Relaxed crystal structures

RhSn4 (Ccce), relaxed in r2SCAN:
{"group": "Ccce", "origin": 2, "cell": {"a": 6.308, "b": 11.709, "c": 6.293}, "sites": [["Rh", "4a", 0, 0.25, 0.25], ["Sn", "16i", 0.3181, 0.1223, 0.0697]]}

Rh2Ga2Ge (P-3m1), relaxed in r2SCAN:
{"group": "P-3m1", "cell": {"a": 4.132, "c": 5.244}, "sites": [["Rh", "2d", "1/3", "2/3", 0.1508], ["Ga", "2d", "1/3", "2/3", 0.6306], ["Ge", "1a", 0, 0, 0]]}

RhIn2 (Fddd), relaxed in PBEsol:
{"group": "Fddd", "origin": 2, "cell": {"a": 5.289, "b": 9.811, "c": 17.92}, "sites": [["Rh", "16g", 0.125, 0.125, 0.4954], ["In", "16g", 0.125, 0.125, 0.0377], ["In", "16f", 0.125, 0.4691, 0.125]]}

RhSb2 (P21/c), relaxed in PBEsol:
{"group": "P2_1/c", "cell": {"a": 6.614, "b": 6.561, "c": 6.696, "beta": 116.56}, "sites": [["Rh", "4e", 0.2277, -0.0009, 0.2111], ["Sb", "4e", 0.1555, 0.1389, 0.8232], ["Sb", "4e", 0.3495, 0.6372, 0.1258]]}

Rh2InSn3 (Cmmm), relaxed in r2SCAN:
{"group": "Cmmm", "cell": {"a": 9.056, "b": 5.704, "c": 9.159}, "sites": [["Rh", "8m", 0.25, 0.25, 0.2555], ["In", "4g", 0.1733, 0, 0], ["Sn", "4h", 0.3385, 0, 0.5], ["Sn", "4k", 0, 0, 0.335], ["Sn", "4l", 0, 0.5, 0.1622]]}

Rh2GaSn3 (Cmmm), relaxed in r2SCAN:
{"group": "Cmmm", "cell": {"a": 9.157, "b": 5.655, "c": 8.849}, "sites": [["Rh", "8m", 0.25, 0.25, 0.2411], ["Ga", "4g", 0.2081, 0, 0], ["Sn", "4h", 0.3379, 0, 0.5], ["Sn", "4k", 0, 0, 0.3273], ["Sn", "4l", 0, 0.5, 0.1611]]}
